Relaxed structures: Cmcm FeAl6(111) on P63/mmc Ru(0001)

2 cells of FeAl6(111) on 15 of Ru(0001), with [11-2] along [7-5-20]; the film is strained by +0.7% and −2.9% in the plane and +1.2% along its normal. The learned potential PET-MAD placed the film on the substrate, for up to three pairs of terminations. DFT then relaxed up to 6 Å on each side of the interface, with the rest of the substrate held and the rest of the film rigid, and the same atoms of each slab alone.

The interface (72 Al, 12 Fe and 90 Ru atoms), relaxed in r2SCAN+rVV10:
174
Lattice="-2.6992 9.3502 0 -9.4471 -2.3375 0 0 0 38.4" pbc="T T F"
Ru -9.446 -0.78 7.318
Ru -6.747 -0.78 7.318
Ru -4.048 -0.78 7.318
Ru -8.097 1.557 7.318
Ru -5.397 1.557 7.318
Ru -2.698 1.557 7.318
Ru -9.446 3.895 7.318
Ru -6.747 3.895 7.318
Ru -4.048 3.895 7.318
Ru -1.349 3.895 7.318
Ru -10.796 6.232 7.318
Ru -8.097 6.232 7.318
Ru -5.397 6.232 7.318
Ru -2.698 6.232 7.318
Ru -4.048 8.57 7.318
Ru -8.097 -1.558 9.371
Ru -9.447 0.78 9.371
Ru -6.748 0.78 9.371
Ru -4.049 0.779 9.371
Ru -1.349 0.78 9.371
Ru -10.796 3.117 9.371
Ru -8.097 3.117 9.371
Ru -5.398 3.117 9.371
Ru -2.699 3.117 9.371
Ru -9.447 5.455 9.371
Ru -6.748 5.455 9.371
Ru -4.049 5.455 9.371
Ru -8.097 7.792 9.371
Ru -5.398 7.792 9.371
Ru -2.699 7.792 9.371
Ru -9.448 -0.78 11.522
Ru -6.749 -0.78 11.522
Ru -4.049 -0.78 11.522
Ru -8.098 1.557 11.522
Ru -5.399 1.557 11.522
Ru -2.7 1.557 11.522
Ru -9.448 3.895 11.522
Ru -6.749 3.895 11.522
Ru -4.049 3.895 11.522
Ru -1.35 3.895 11.522
Ru -10.797 6.232 11.522
Ru -8.098 6.232 11.522
Ru -5.399 6.232 11.522
Ru -2.7 6.232 11.522
Ru -4.049 8.57 11.522
Ru -5.386 3.112 13.647
Ru -4.026 5.462 13.649
Ru -8.098 -1.557 13.685
Ru -9.437 0.779 13.687
Ru -6.751 0.776 13.681
Ru -4.048 0.77 13.652
Ru -1.341 0.768 13.671
Ru -10.795 3.113 13.67
Ru -8.101 3.105 13.669
Ru -2.679 3.114 13.661
Ru -9.453 5.455 13.666
Ru -6.747 5.453 13.653
Ru -8.095 7.798 13.659
Ru -5.388 7.792 13.661
Ru -2.695 7.792 13.69
Ru -2.697 1.556 15.75
Ru -6.748 3.878 15.728
Ru -4.024 3.912 15.72
Ru -8.109 6.253 15.736
Ru -9.466 -0.768 15.806
Ru -6.74 -0.777 15.806
Ru -4.055 -0.795 15.772
Ru -8.1 1.561 15.83
Ru -5.395 1.563 15.758
Ru -9.443 3.901 15.795
Ru -1.335 3.884 15.804
Ru -10.837 6.226 15.806
Ru -5.377 6.22 15.755
Ru -2.697 6.273 15.799
Ru -4.024 8.545 15.816
Ru -6.819 5.409 17.749
Ru -8.111 -1.536 17.849
Ru -4.054 0.763 17.804
Ru -2.763 3.099 17.839
Ru -5.33 3.171 17.778
Ru -5.426 7.73 17.832
Ru -6.703 0.774 17.906
Ru -1.439 0.759 17.881
Ru -10.784 3.131 17.865
Ru -8.1 3.119 17.903
Ru -4.011 5.421 17.866
Ru -9.438 5.499 17.855
Ru -8.098 7.776 17.898
Ru -9.409 0.807 17.99
Ru -2.782 7.866 18.57
Al -1.556 3.907 19.849
Al -5.58 5.826 19.753
Al -9.64 -1.251 19.924
Al -5.047 -0.055 19.944
Al -6.343 2.597 19.859
Al -10.328 4.456 19.887
Al -3.028 1.666 20.027
Al -7.903 4.846 20.036
Al -9.685 7.14 19.983
Al -4.942 8.534 20.075
Al -7.758 0.415 20.169
Fe -4.144 3.816 20.212
Fe -8.874 2.594 20.277
Al -3.207 5.987 20.397
Al -7.185 7.106 21.325
Al -2.441 8.259 21.282
Fe -8.373 -1.281 22.031
Fe -3.657 -0.094 22.036
Al -9.487 0.899 22.03
Al -4.771 2.071 21.988
Al -7.494 2.83 22.171
Al -2.763 3.867 22.163
Al -5.421 4.748 22.206
Al -10.176 3.528 22.291
Al -6.163 -0.293 22.516
Al -1.445 0.915 22.47
Al -9.443 6.213 22.501
Al -4.707 7.413 22.512
Al -7.508 4.908 23.928
Al -2.8 6.058 23.928
Al -11.645 6.489 23.9
Al -6.908 7.674 23.912
Al -8.241 -0.151 24.262
Al -3.504 1.035 24.253
Al -6.235 2.019 24.283
Al -1.512 3.203 24.304
Al -8.838 2.529 24.534
Al -4.135 3.699 24.514
Fe -10.023 4.699 24.476
Fe -5.297 5.872 24.457
Al -9.186 6.826 25.152
Al -4.463 7.995 25.152
Al -5.693 -0.166 25.599
Al -0.969 1.003 25.599
Al -10.747 2.948 26.227
Al -6.023 4.117 26.227
Fe -9.566 0.792 26.258
Fe -4.843 1.961 26.258
Al -8.654 4.616 26.426
Al -3.931 5.785 26.426
Al -11.356 5.62 26.509
Al -6.633 6.789 26.509
Al -7.366 1.797 26.848
Al -2.642 2.965 26.848
Al -7.94 -0.989 26.87
Al -3.217 0.18 26.87
Al -5.439 0.346 28.195
Al -0.716 1.515 28.195
Al -8.691 6.893 28.226
Al -3.968 8.062 28.226
Al -9.487 1.859 28.512
Al -4.763 3.028 28.512
Al -7.442 4.029 28.567
Al -2.719 5.197 28.567
Fe -11.178 6.756 28.716
Fe -6.455 7.925 28.716
Al -10.101 4.559 28.767
Al -5.377 5.728 28.767
Al -7.72 -0.513 29.571
Al -2.996 0.656 29.571
Al -6.91 1.834 30.046
Al -2.186 3.003 30.046
Fe -10.76 2.825 30.411
Fe -6.036 3.993 30.411
Al -5.163 -0.586 30.726
Al -0.439 0.582 30.726
Al -7.155 6.13 30.663
Al -2.432 7.299 30.663
Al -9.776 6.571 30.788
Al -5.052 7.739 30.788
Al -8.565 3.789 31.025
Al -3.841 4.957 31.025
Al -9.307 1.018 31.131
Al -4.584 2.186 31.131

The strained slab of Cmcm FeAl6(111) alone (72 Al and 12 Fe atoms), relaxed in r2SCAN+rVV10:
84
Lattice="-2.6992 9.3502 0 -9.4471 -2.3375 0 0 0 25.6" pbc="T T F"
Al -10.297 4.485 7.006
Al -5.574 5.654 7.006
Al -6.315 2.919 7.14
Al -1.591 4.088 7.139
Al -9.765 -1.057 7.324
Al -5.042 0.113 7.324
Al -9.689 7.262 7.415
Al -4.965 8.431 7.415
Al -7.645 0.581 7.549
Al -2.921 1.75 7.55
Fe -8.84 2.678 7.765
Fe -4.116 3.847 7.765
Al -7.98 4.853 8.134
Al -3.257 6.022 8.133
Al -11.86 6.028 8.55
Al -7.137 7.197 8.548
Al -9.5 0.922 9.376
Al -4.776 2.091 9.376
Fe -8.387 -1.252 9.466
Fe -3.664 -0.083 9.466
Al -7.437 2.663 9.615
Al -2.713 3.833 9.615
Al -10.11 3.624 9.664
Al -5.387 4.792 9.664
Al -6.163 -0.239 9.874
Al -1.439 0.929 9.875
Al -9.428 6.336 9.956
Al -4.704 7.504 9.956
Al -7.526 4.909 11.307
Al -2.802 6.078 11.307
Al -11.664 6.486 11.278
Al -6.941 7.655 11.278
Al -8.235 -0.114 11.659
Al -3.512 1.055 11.659
Al -6.211 2.041 11.729
Al -1.488 3.21 11.729
Fe -10.041 4.721 11.908
Fe -5.317 5.89 11.908
Al -8.838 2.563 11.954
Al -4.114 3.731 11.954
Al -9.185 6.847 12.575
Al -4.461 8.016 12.575
Al -5.691 -0.145 13.023
Al -0.968 1.024 13.023
Fe -9.565 0.813 13.681
Fe -4.841 1.982 13.681
Al -10.745 2.969 13.651
Al -6.022 4.138 13.651
Al -8.653 4.637 13.85
Al -3.929 5.806 13.85
Al -11.355 5.641 13.933
Al -6.631 6.81 13.933
Al -7.939 -0.968 14.293
Al -3.215 0.201 14.293
Al -7.364 1.818 14.272
Al -2.641 2.986 14.272
Al -5.438 0.368 15.619
Al -0.714 1.536 15.619
Al -8.69 6.914 15.65
Al -3.966 8.083 15.65
Al -9.485 1.881 15.935
Al -4.762 3.049 15.935
Al -7.441 4.05 15.991
Al -2.717 5.219 15.991
Fe -11.177 6.777 16.14
Fe -6.454 7.946 16.14
Al -10.099 4.58 16.191
Al -5.376 5.749 16.191
Al -7.718 -0.492 16.995
Al -2.995 0.677 16.995
Al -6.908 1.855 17.47
Al -2.185 3.024 17.47
Fe -10.758 2.846 17.834
Fe -6.035 4.015 17.834
Al -5.161 -0.565 18.149
Al -0.438 0.604 18.149
Al -7.154 6.151 18.087
Al -2.43 7.32 18.087
Al -9.774 6.592 18.212
Al -5.051 7.76 18.212
Al -8.563 3.81 18.449
Al -3.84 4.979 18.449
Al -9.306 1.039 18.555
Al -4.582 2.207 18.555
